Relaxed point defects in CdBaO2 (P3221)

Each is one defect in a periodic cell, named by the atoms that it adds and removes. Nearby atoms may have rearranged, and its site needn't be the most stable one. Unless it was free, the lattice is the bulk crystal's, which may come from another functional.

One interstitial O atom (Ba12Cd12O25), relaxed in r2SCAN with the lattice free:
49
Lattice="6.1816 -0.079 7.1626 6.2019 -0.0341 -7.1779 18.4763 10.4468 -0.0568" pbc="T T T"
Cd 20.508 7.219 -4.737
Cd 11.216 2.018 -4.648
Ba 23.743 8.635 -3.666
Ba 14.392 3.299 -3.591
O 20.036 8.617 -3.09
O 10.774 3.376 -2.973
O 7.058 1.242 -2.767
Cd 17.884 5.178 -2.476
Cd 11.72 5.261 -2.507
Cd 27.324 10.19 -2.538
Cd 20.975 10.425 -2.423
O 23.156 6.914 -1.765
O 13.95 1.624 -1.587
O 17.035 6.959 -1.649
O 7.822 1.592 -1.485
Ba 20.611 7.038 -1.122
Ba 14.464 7.06 -1.058
Ba 5.17 1.836 -1.004
Ba 11.391 1.79 -0.999
O 19.36 4.739 -0.857
O 13.205 4.816 -0.893
O 28.599 9.989 -0.769
O 22.398 10.017 -0.748
Cd 14.329 3.214 -0.065
Cd 23.538 8.334 -0.077
Cd 17.402 8.475 -0.056
Cd 8.105 3.388 0.106
O 19.325 8.352 0.845
O 9.978 2.991 0.921
O 25.459 8.208 0.852
O 16.163 3.017 0.972
Ba 11.48 5.146 1.09
Ba 17.579 5.205 1.064
Ba 8.37 -0.013 1.169
Ba 2.165 0.129 1.183
O 13.019 2.213 1.445
O 6.895 2.136 1.513
O 22.386 7.131 1.454
O 16.225 7.373 1.534
Cd 20.456 7.133 2.38
Cd 11.231 1.968 2.583
O 19.291 5.407 2.941
O 3.995 0.23 3.045
O 10.048 0.268 3.105
O 13.123 5.561 3.051
Ba 23.723 8.423 3.396
Ba 14.412 3.332 3.523
O 20.082 8.437 4.104
O 10.69 3.4 4.192
